Relaxed structures from a DFT study of C on Al's site in Al2O3 (R-3c)

They can include metastable forms, forms that only their symmetry keeps from distorting, and reference structures, such as a clean host or a free molecule. Many lattices were held, and may come from another functional. Learned potentials proposed many of the starting structures, and made any amorphous part.

A supercell with the defect (75 Al, 1 C and 114 O atoms, net moment 1 μB), relaxed in HSE06:
190
Lattice="4.7596 10.9917 -4.3321 7.1393 -9.6178 -4.3321 -11.8989 -1.374 -4.3321" pbc="T T T"
Al 0 0.006 -11.055
Al 0.001 -2.748 -10.557
Al -2.382 1.381 -10.579
Al 2.384 1.372 -10.59
O -3.117 -5.389 -9.755
O -0.928 -4.128 -9.756
O -3.115 -2.86 -9.756
O 1.661 -2.863 -9.756
O -0.73 -1.254 -9.756
O 4.042 -1.252 -9.758
O -3.315 0.003 -9.758
O 1.463 0.006 -9.756
O -0.727 1.273 -9.755
O 4.039 1.263 -9.753
O -3.12 2.875 -9.757
O 6.232 0.006 -9.749
O 1.649 2.852 -9.75
O -0.923 4.121 -9.747
O -3.089 5.395 -9.736
Al -4.755 -5.493 -8.906
Al 0.004 -5.493 -8.906
Al -2.377 -1.378 -8.905
Al 2.377 -1.374 -8.906
Al 7.15 -1.37 -8.906
Al 0.002 2.743 -8.906
Al -4.767 2.753 -8.907
Al 4.755 2.753 -8.911
Al -2.349 6.879 -8.887
Al -4.766 -8.24 -8.42
Al -2.361 -4.116 -8.406
Al 2.367 -4.11 -8.406
Al -4.764 0 -8.427
Al -0.002 -0.019 -8.406
Al 4.763 0.004 -8.427
Al 9.527 0.011 -8.392
Al -2.371 4.126 -8.42
Al 2.381 4.124 -8.433
Al -4.752 8.232 -8.392
O -3.841 -9.624 -7.594
O -1.651 -8.37 -7.589
O -6.427 -8.338 -7.583
O -4.036 -6.764 -7.582
O 0.736 -6.774 -7.582
O -6.224 -5.493 -7.578
O -1.471 -5.544 -7.635
O 3.306 -5.491 -7.575
O 0.725 -4.251 -7.604
O -4.026 -4.239 -7.575
O 5.497 -4.237 -7.582
O -6.411 -2.643 -7.575
O -1.662 -2.624 -7.603
O 3.158 -2.625 -7.635
O 7.876 -2.637 -7.594
O -3.853 -1.373 -7.582
O 0.941 -1.371 -7.604
O 5.696 -1.368 -7.589
O 10.441 -1.372 -7.568
O -6.422 -0.121 -7.585
O -1.684 -0.076 -7.635
O 3.12 -0.099 -7.581
O 7.872 -0.106 -7.587
O -4.041 1.494 -7.589
O 0.724 1.485 -7.575
O 5.489 1.501 -7.585
O 10.242 1.502 -7.57
O -6.223 2.747 -7.588
O -1.458 2.756 -7.581
O 3.298 2.752 -7.575
O 8.048 2.772 -7.581
O -4.033 4.016 -7.594
O 0.737 4.015 -7.579
O 5.472 4.045 -7.576
O -6.41 5.604 -7.568
O -1.625 5.613 -7.583
O 3.118 5.625 -7.572
O -3.817 6.867 -7.57
O 1.015 6.91 -7.565
O -6.406 8.133 -7.567
O -1.621 8.132 -7.581
O -4.026 9.724 -7.587
Al -7.152 -6.857 -6.741
Al -2.377 -6.878 -6.749
Al 2.38 -6.861 -6.737
Al -4.75 -2.753 -6.737
Al 9.515 -2.753 -6.723
Al 4.767 -2.743 -6.749
Al -7.146 1.366 -6.74
Al -2.386 1.376 -6.748
Al 2.373 1.369 -6.737
Al 7.138 1.384 -6.74
Al -4.752 5.493 -6.723
Al 0.02 5.501 -6.74
Al 4.723 5.487 -6.694
Al -2.368 9.614 -6.74
Al 0.001 -2.748 -6.554
Al 2.382 -9.606 -6.257
Al -4.753 -5.502 -6.255
Al -0.007 -5.498 -6.289
Al 4.763 -5.489 -6.255
Al -7.128 -1.381 -6.257
Al -2.376 -1.367 -6.288
Al 2.386 -1.381 -6.289
Al 7.141 -1.371 -6.258
Al -4.762 2.745 -6.258
Al -0.007 2.746 -6.255
Al 4.749 2.742 -6.257
Al -9.523 2.741 -6.247
Al 2.378 6.831 -6.21
Al -2.371 6.869 -6.247
Al 7.176 6.886 -6.211
O -0.787 -4.093 -5.546
O 1.56 -2.759 -5.545
O -0.769 -1.393 -5.545
O 4.033 -9.719 -5.404
O 1.65 -8.119 -5.412
O 6.392 -8.123 -5.404
O -0.928 -6.885 -5.424
O 3.828 -6.849 -5.404
O -3.11 -5.622 -5.411
O 1.633 -5.585 -5.391
O 6.414 -5.61 -5.414
O -5.464 -4.012 -5.404
O 4.045 -4.006 -5.411
O -8.051 -2.755 -5.404
O -3.271 -2.743 -5.391
O 6.226 -2.747 -5.418
O -10.257 -1.512 -5.431
O -5.475 -1.491 -5.412
O 4.048 -1.485 -5.424
O -7.868 0.096 -5.417
O -3.117 0.124 -5.424
O 1.642 0.083 -5.392
O 6.406 0.117 -5.421
O -10.447 1.354 -5.425
O -5.682 1.366 -5.421
O -0.932 1.383 -5.411
O 3.828 1.366 -5.412
O -7.862 2.622 -5.426
O -3.113 2.641 -5.418
O 1.639 2.616 -5.404
O 6.399 2.644 -5.417
O -5.484 4.226 -5.424
O -0.727 4.235 -5.414
O 4.021 4.228 -5.404
O -3.292 5.489 -5.423
O 1.46 5.473 -5.404
O 6.201 5.517 -5.431
O -0.707 6.761 -5.424
O 4.013 6.751 -5.367
O 6.427 8.342 -5.367
O 1.68 8.359 -5.43
O 3.842 9.637 -5.368
Al 4.737 -8.224 -4.555
Al -2.291 -4.136 -4.641
Al 2.349 -4.041 -4.641
Al -0.054 -0.068 -4.641
Al -9.519 -0.011 -4.574
Al -4.751 0.001 -4.579
Al 4.758 -0.008 -4.579
Al -2.383 4.123 -4.574
Al 2.375 4.091 -4.555
Al 4.761 8.244 -4.52
Al 2.358 -6.834 -4.092
Al -4.715 -2.747 -4.092
Al 4.758 -2.749 -4.101
Al 2.361 1.336 -4.092
Al -7.136 1.369 -4.095
Al -2.377 1.372 -4.101
Al 0.001 5.486 -4.088
Al 4.747 5.496 -4.06
C 0.001 -2.749 -3.422
O -6.202 -0.007 -3.253
O 3.029 -5.326 -3.234
O 0.742 -3.905 -3.164
O 3.09 -2.862 -3.239
O -1.37 -2.812 -3.164
O 0.632 -1.529 -3.163
O -3.991 -1.265 -3.243
O -1.445 -0.017 -3.24
O 3.281 -0.033 -3.244
O 0.719 1.162 -3.234
O -4.023 1.263 -3.242
O 3.096 2.834 -3.248
O -1.649 2.85 -3.247
O 0.917 4.097 -3.25
O 3.098 5.368 -3.239
Al 2.407 -1.403 -2.362
Al -2.367 -1.338 -2.362
Al -0.003 2.728 -2.409
Al -0.031 0.021 -1.878
